Relaxed structures from a DFT study of CH3C(CH)OH adsorbed on Co/Si-terminated CoSi2(110)

They can include metastable forms and reference structures, such as a clean host or a free molecule. Learned potentials proposed many of the starting structures, and made any amorphous part.

A slab (C3Co30H5OSi60), relaxed in rev-vdW-DF2 with the first 54 atoms held:
99
Lattice="11.3475 0 0 -3.7825 10.6985 0 0 0 25" pbc="T T F"
Co 0 0 6
Si 6.935 0.446 6
Si 9.456 1.337 6
Co 5.043 1.783 6
Si 0.63 2.229 6
Si 3.152 3.12 6
Co -1.261 3.566 6
Si 5.674 4.012 6
Si 8.195 4.904 6
Co 3.783 5.349 6
Si -0.63 5.795 6
Si 1.891 6.687 6
Co -2.522 7.132 6
Si 4.413 7.578 6
Si 6.935 8.47 6
Co 2.522 8.915 6
Si -1.891 9.361 6
Si 0.63 10.253 6
Si 1.261 0.446 7.891
Co 8.195 0.892 7.891
Si 3.783 1.337 7.891
Si 6.304 2.229 7.891
Co 1.891 2.675 7.891
Si 8.826 3.12 7.891
Si 0 4.012 7.891
Co 6.935 4.458 7.891
Si 2.522 4.904 7.891
Si 5.043 5.795 7.891
Co 0.63 6.241 7.891
Si 7.565 6.687 7.891
Si -1.261 7.578 7.891
Co 5.674 8.024 7.891
Si 1.261 8.47 7.891
Si 3.782 9.361 7.891
Co -0.63 9.807 7.891
Si 6.304 10.253 7.891
Co 0 0 9.783
Si 6.935 0.446 9.783
Si 9.456 1.337 9.783
Co 5.043 1.783 9.783
Si 0.63 2.229 9.783
Si 3.152 3.12 9.783
Co -1.261 3.566 9.783
Si 5.674 4.012 9.783
Si 8.195 4.904 9.783
Co 3.783 5.349 9.783
Si -0.63 5.795 9.783
Si 1.891 6.687 9.783
Co -2.522 7.132 9.783
Si 4.413 7.578 9.783
Si 6.935 8.47 9.783
Co 2.522 8.915 9.783
Si -1.891 9.361 9.783
Si 0.63 10.253 9.783
Co 1.904 2.701 11.626
Co 0.629 6.242 11.619
Co 5.679 8.016 11.644
Co -0.639 9.802 11.616
Si 1.26 0.463 11.688
Co 8.211 0.879 11.666
Si 3.768 1.329 11.665
Si 6.314 2.197 11.661
Si 8.838 3.116 11.68
Si 0.001 4.015 11.686
Co 6.908 4.452 11.739
Si 2.548 4.941 11.734
Si 5.014 5.791 11.717
Si 7.576 6.701 11.695
Si -1.265 7.575 11.694
Si 1.265 8.474 11.696
Si 3.764 9.361 11.683
Si 6.334 10.248 11.705
Si 8.316 4.934 13.449
Si 6.872 0.446 13.511
Si 9.503 1.354 13.497
Co 5.006 1.769 13.511
Si 3.132 3.139 13.526
Si 4.401 7.677 13.494
Si 6.941 8.481 13.541
Si -1.842 9.386 13.542
Si 0.594 10.241 13.544
Co 0.034 0.01 13.57
Si 0.697 2.246 13.559
Co -1.224 3.566 13.556
Si 5.656 3.933 13.58
Si -0.578 5.821 13.566
Si 1.824 6.674 13.553
Co -2.502 7.154 13.568
Co 2.504 8.914 13.573
Co 3.759 5.459 13.67
C 5.375 5.08 15.031
H 5.97 6 15.089
H 4.347 2.948 15.792
C 4.691 4.788 16.212
O 4.205 3.59 16.539
H 4.843 6.781 16.999
C 4.501 5.786 17.306
H 3.439 5.835 17.587
H 5.059 5.462 18.199

A slab (C3Co30H5OSi60), relaxed in rev-vdW-DF2 with the first 54 atoms held:
99
Lattice="11.3475 0 0 -3.7825 10.6985 0 0 0 25" pbc="T T F"
Co 0 0 6
Si 6.935 0.446 6
Si 9.456 1.337 6
Co 5.043 1.783 6
Si 0.63 2.229 6
Si 3.152 3.12 6
Co -1.261 3.566 6
Si 5.674 4.012 6
Si 8.195 4.904 6
Co 3.783 5.349 6
Si -0.63 5.795 6
Si 1.891 6.687 6
Co -2.522 7.132 6
Si 4.413 7.578 6
Si 6.935 8.47 6
Co 2.522 8.915 6
Si -1.891 9.361 6
Si 0.63 10.253 6
Si 1.261 0.446 7.891
Co 8.195 0.892 7.891
Si 3.783 1.337 7.891
Si 6.304 2.229 7.891
Co 1.891 2.675 7.891
Si 8.826 3.12 7.891
Si 0 4.012 7.891
Co 6.935 4.458 7.891
Si 2.522 4.904 7.891
Si 5.043 5.795 7.891
Co 0.63 6.241 7.891
Si 7.565 6.687 7.891
Si -1.261 7.578 7.891
Co 5.674 8.024 7.891
Si 1.261 8.47 7.891
Si 3.782 9.361 7.891
Co -0.63 9.807 7.891
Si 6.304 10.253 7.891
Co 0 0 9.783
Si 6.935 0.446 9.783
Si 9.456 1.337 9.783
Co 5.043 1.783 9.783
Si 0.63 2.229 9.783
Si 3.152 3.12 9.783
Co -1.261 3.566 9.783
Si 5.674 4.012 9.783
Si 8.195 4.904 9.783
Co 3.783 5.349 9.783
Si -0.63 5.795 9.783
Si 1.891 6.687 9.783
Co -2.522 7.132 9.783
Si 4.413 7.578 9.783
Si 6.935 8.47 9.783
Co 2.522 8.915 9.783
Si -1.891 9.361 9.783
Si 0.63 10.253 9.783
Co 8.196 0.889 11.622
Co 6.947 4.455 11.616
Co 5.645 8.04 11.628
Co -0.626 9.794 11.637
Si 1.247 0.425 11.705
Si 3.797 1.347 11.684
Si 6.301 2.224 11.697
Co 1.886 2.656 11.657
Si 8.833 3.113 11.693
Si -0.008 4 11.685
Si 2.535 4.87 11.663
Si 5.06 5.8 11.667
Co 0.651 6.25 11.742
Si 7.55 6.698 11.683
Si -1.283 7.583 11.696
Si 1.287 8.479 11.717
Si 3.734 9.373 11.735
Si 6.31 10.257 11.695
Si -0.754 5.747 13.446
Si 0.608 2.222 13.513
Si 3.188 3.147 13.521
Si 5.705 4.021 13.534
Co 3.821 5.355 13.513
Si 4.413 7.603 13.527
Si -1.89 9.37 13.543
Si 0.569 10.326 13.498
Si 6.997 0.479 13.558
Si 9.414 1.297 13.556
Co 5.057 1.787 13.573
Co 10.066 3.538 13.566
Si 8.145 4.885 13.557
Si 1.957 6.635 13.579
Co 8.777 7.139 13.559
Si 6.866 8.461 13.55
Co 7.552 10.684 13.574
Co 2.47 9.014 13.67
C 1.449 7.7 15.032
H 0.409 8.041 15.088
H 3.59 6.693 15.791
C 2.162 7.901 16.215
O 3.295 7.278 16.541
H 0.789 9.354 16.997
C 1.675 8.79 17.31
H 2.469 9.489 17.608
H 1.429 8.18 18.194

A slab (C3Co30H5OSi60), relaxed in rev-vdW-DF2 with the first 54 atoms held:
99
Lattice="11.3475 0 0 -3.7825 10.6985 0 0 0 25" pbc="T T F"
Co 0 0 6
Si 6.935 0.446 6
Si 9.456 1.337 6
Co 5.043 1.783 6
Si 0.63 2.229 6
Si 3.152 3.12 6
Co -1.261 3.566 6
Si 5.674 4.012 6
Si 8.195 4.904 6
Co 3.783 5.349 6
Si -0.63 5.795 6
Si 1.891 6.687 6
Co -2.522 7.132 6
Si 4.413 7.578 6
Si 6.935 8.47 6
Co 2.522 8.915 6
Si -1.891 9.361 6
Si 0.63 10.253 6
Si 1.261 0.446 7.891
Co 8.195 0.892 7.891
Si 3.783 1.337 7.891
Si 6.304 2.229 7.891
Co 1.891 2.675 7.891
Si 8.826 3.12 7.891
Si 0 4.012 7.891
Co 6.935 4.458 7.891
Si 2.522 4.904 7.891
Si 5.043 5.795 7.891
Co 0.63 6.241 7.891
Si 7.565 6.687 7.891
Si -1.261 7.578 7.891
Co 5.674 8.024 7.891
Si 1.261 8.47 7.891
Si 3.782 9.361 7.891
Co -0.63 9.807 7.891
Si 6.304 10.253 7.891
Co 0 0 9.783
Si 6.935 0.446 9.783
Si 9.456 1.337 9.783
Co 5.043 1.783 9.783
Si 0.63 2.229 9.783
Si 3.152 3.12 9.783
Co -1.261 3.566 9.783
Si 5.674 4.012 9.783
Si 8.195 4.904 9.783
Co 3.783 5.349 9.783
Si -0.63 5.795 9.783
Si 1.891 6.687 9.783
Co -2.522 7.132 9.783
Si 4.413 7.578 9.783
Si 6.935 8.47 9.783
Co 2.522 8.915 9.783
Si -1.891 9.361 9.783
Si 0.63 10.253 9.783
Co 8.179 0.895 11.632
Co 1.892 2.68 11.618
Co 6.936 4.46 11.644
Co 0.631 6.227 11.628
Si 1.252 0.455 11.715
Si 3.781 1.345 11.701
Si 6.301 2.23 11.678
Si 8.837 3.119 11.694
Si -0.008 3.997 11.7
Si 2.533 4.904 11.703
Si 5.035 5.793 11.694
Si 7.572 6.689 11.684
Si -1.251 7.575 11.697
Co 5.685 8.024 11.661
Si 1.258 8.457 11.692
Si 3.778 9.367 11.683
Co -0.637 9.808 11.675
Si 6.292 10.258 11.676
Co 11.272 0.04 13.533
Si 9.382 1.335 13.548
Co 5.071 1.821 13.533
Si 3.118 3.103 13.548
Si 5.676 4.036 13.528
Si 8.214 4.891 13.523
Si -0.622 5.786 13.526
Si 1.871 6.682 13.533
Co 8.831 7.108 13.541
Si 4.405 7.565 13.515
Co 2.542 8.908 13.538
Si 0.658 10.261 13.526
Si 6.934 0.452 13.581
Si 0.681 2.252 13.55
Co 10.09 3.541 13.574
Co 3.783 5.348 13.576
Si 6.976 8.486 13.559
Si -1.928 9.365 13.564
C -0.808 10.019 15.013
H 2.775 0.373 15.254
H -0.673 7.568 15.306
C -0.378 9.288 16.129
O -0.299 7.972 16.15
H 3.729 0.305 17.378
C 0.124 9.923 17.378
H 1.209 9.738 17.461
H -0.348 9.461 18.258

A slab (C3Co30H5OSi60), relaxed in rev-vdW-DF2 with the first 54 atoms held:
99
Lattice="11.3475 0 0 -3.7825 10.6985 0 0 0 25" pbc="T T F"
Co 0 0 6
Si 6.935 0.446 6
Si 9.456 1.337 6
Co 5.043 1.783 6
Si 0.63 2.229 6
Si 3.152 3.12 6
Co -1.261 3.566 6
Si 5.674 4.012 6
Si 8.195 4.904 6
Co 3.783 5.349 6
Si -0.63 5.795 6
Si 1.891 6.687 6
Co -2.522 7.132 6
Si 4.413 7.578 6
Si 6.935 8.47 6
Co 2.522 8.915 6
Si -1.891 9.361 6
Si 0.63 10.253 6
Si 1.261 0.446 7.891
Co 8.195 0.892 7.891
Si 3.783 1.337 7.891
Si 6.304 2.229 7.891
Co 1.891 2.675 7.891
Si 8.826 3.12 7.891
Si 0 4.012 7.891
Co 6.935 4.458 7.891
Si 2.522 4.904 7.891
Si 5.043 5.795 7.891
Co 0.63 6.241 7.891
Si 7.565 6.687 7.891
Si -1.261 7.578 7.891
Co 5.674 8.024 7.891
Si 1.261 8.47 7.891
Si 3.782 9.361 7.891
Co -0.63 9.807 7.891
Si 6.304 10.253 7.891
Co 0 0 9.783
Si 6.935 0.446 9.783
Si 9.456 1.337 9.783
Co 5.043 1.783 9.783
Si 0.63 2.229 9.783
Si 3.152 3.12 9.783
Co -1.261 3.566 9.783
Si 5.674 4.012 9.783
Si 8.195 4.904 9.783
Co 3.783 5.349 9.783
Si -0.63 5.795 9.783
Si 1.891 6.687 9.783
Co -2.522 7.132 9.783
Si 4.413 7.578 9.783
Si 6.935 8.47 9.783
Co 2.522 8.915 9.783
Si -1.891 9.361 9.783
Si 0.63 10.253 9.783
Co 8.2 0.875 11.623
Co 1.896 2.673 11.617
Co 0.642 6.236 11.623
Co -0.667 9.825 11.626
Si 1.207 0.465 11.743
Si 3.79 1.342 11.698
Si 6.293 2.204 11.704
Si 8.843 3.124 11.684
Si -0.002 4 11.697
Co 6.933 4.438 11.654
Si 2.532 4.895 11.692
Si 5.04 5.785 11.684
Si 7.577 6.653 11.662
Si -1.247 7.582 11.664
Si 1.24 8.483 11.681
Si 3.759 9.367 11.697
Si 6.335 10.266 11.727
Co 5.702 8.037 11.751
Si 4.291 7.532 13.445
Si 9.357 1.399 13.502
Si 5.656 4.003 13.514
Si 8.238 4.918 13.522
Si -0.616 5.786 13.527
Co -2.49 7.137 13.504
Si -1.909 9.397 13.525
Si 6.954 0.463 13.554
Co 5.034 1.764 13.574
Si 0.722 2.275 13.57
Si 3.116 3.082 13.56
Co -1.239 3.548 13.576
Co 3.766 5.322 13.563
Si 1.85 6.675 13.55
Si 7.002 8.431 13.618
Co 2.468 8.927 13.556
Si 0.553 10.24 13.554
Co 11.304 0.12 13.703
C 6.43 9.563 14.991
H 5.352 9.787 15.006
C 7.173 10.135 16.031
H -2.515 8.762 16.127
H 9.605 0.766 16.357
C -2.937 9.607 16.682
O 10.408 0.415 16.798
H -2.175 10.389 16.802
H -3.222 9.261 17.691

A slab (C3Co30H5OSi60), relaxed in rev-vdW-DF2 with the first 54 atoms held:
99
Lattice="11.3475 0 0 -3.7825 10.6985 0 0 0 25" pbc="T T F"
Co 0 0 6
Si 6.935 0.446 6
Si 9.456 1.337 6
Co 5.043 1.783 6
Si 0.63 2.229 6
Si 3.152 3.12 6
Co -1.261 3.566 6
Si 5.674 4.012 6
Si 8.195 4.904 6
Co 3.783 5.349 6
Si -0.63 5.795 6
Si 1.891 6.687 6
Co -2.522 7.132 6
Si 4.413 7.578 6
Si 6.935 8.47 6
Co 2.522 8.915 6
Si -1.891 9.361 6
Si 0.63 10.253 6
Si 1.261 0.446 7.891
Co 8.195 0.892 7.891
Si 3.783 1.337 7.891
Si 6.304 2.229 7.891
Co 1.891 2.675 7.891
Si 8.826 3.12 7.891
Si 0 4.012 7.891
Co 6.935 4.458 7.891
Si 2.522 4.904 7.891
Si 5.043 5.795 7.891
Co 0.63 6.241 7.891
Si 7.565 6.687 7.891
Si -1.261 7.578 7.891
Co 5.674 8.024 7.891
Si 1.261 8.47 7.891
Si 3.782 9.361 7.891
Co -0.63 9.807 7.891
Si 6.304 10.253 7.891
Co 0 0 9.783
Si 6.935 0.446 9.783
Si 9.456 1.337 9.783
Co 5.043 1.783 9.783
Si 0.63 2.229 9.783
Si 3.152 3.12 9.783
Co -1.261 3.566 9.783
Si 5.674 4.012 9.783
Si 8.195 4.904 9.783
Co 3.783 5.349 9.783
Si -0.63 5.795 9.783
Si 1.891 6.687 9.783
Co -2.522 7.132 9.783
Si 4.413 7.578 9.783
Si 6.935 8.47 9.783
Co 2.522 8.915 9.783
Si -1.891 9.361 9.783
Si 0.63 10.253 9.783
Co 8.208 0.888 11.622
Co 6.893 4.476 11.613
Co 0.636 6.223 11.619
Co 5.685 8.023 11.615
Si 1.256 0.44 11.687
Si 3.793 1.304 11.664
Si 6.316 2.233 11.664
Si 8.8 3.139 11.685
Si -0.026 4.019 11.7
Si 2.554 4.915 11.728
Si 7.574 6.684 11.703
Si -1.273 7.548 11.706
Si 1.277 8.473 11.681
Si 3.785 9.349 11.694
Co -0.635 9.785 11.66
Si 6.315 10.247 11.692
Co 1.918 2.69 11.757
Si 4.987 5.816 11.752
Si 6.954 0.434 13.528
Co 5.075 1.784 13.503
Si 0.499 2.193 13.451
Si 5.674 4.041 13.537
Si 1.784 6.748 13.501
Si -1.927 9.337 13.509
Si 0.684 10.263 13.518
Si 9.411 1.333 13.553
Si 3.226 3.096 13.622
Co 10.022 3.592 13.559
Si 8.072 4.873 13.581
Si -0.598 5.815 13.556
Co 8.82 7.092 13.576
Si 4.523 7.637 13.578
Si 6.907 8.432 13.563
Co 2.551 8.891 13.572
Co 7.547 10.678 13.562
Co 3.73 5.498 13.713
C 2.7 4.223 15.012
H 1.638 4.487 15.094
C 3.555 4.846 15.929
O 4.708 4.2 16.311
H 2.202 6.431 16.498
H 5.305 4.835 16.75
C 3.097 5.921 16.875
H 3.881 6.679 17.026
H 2.869 5.468 17.856
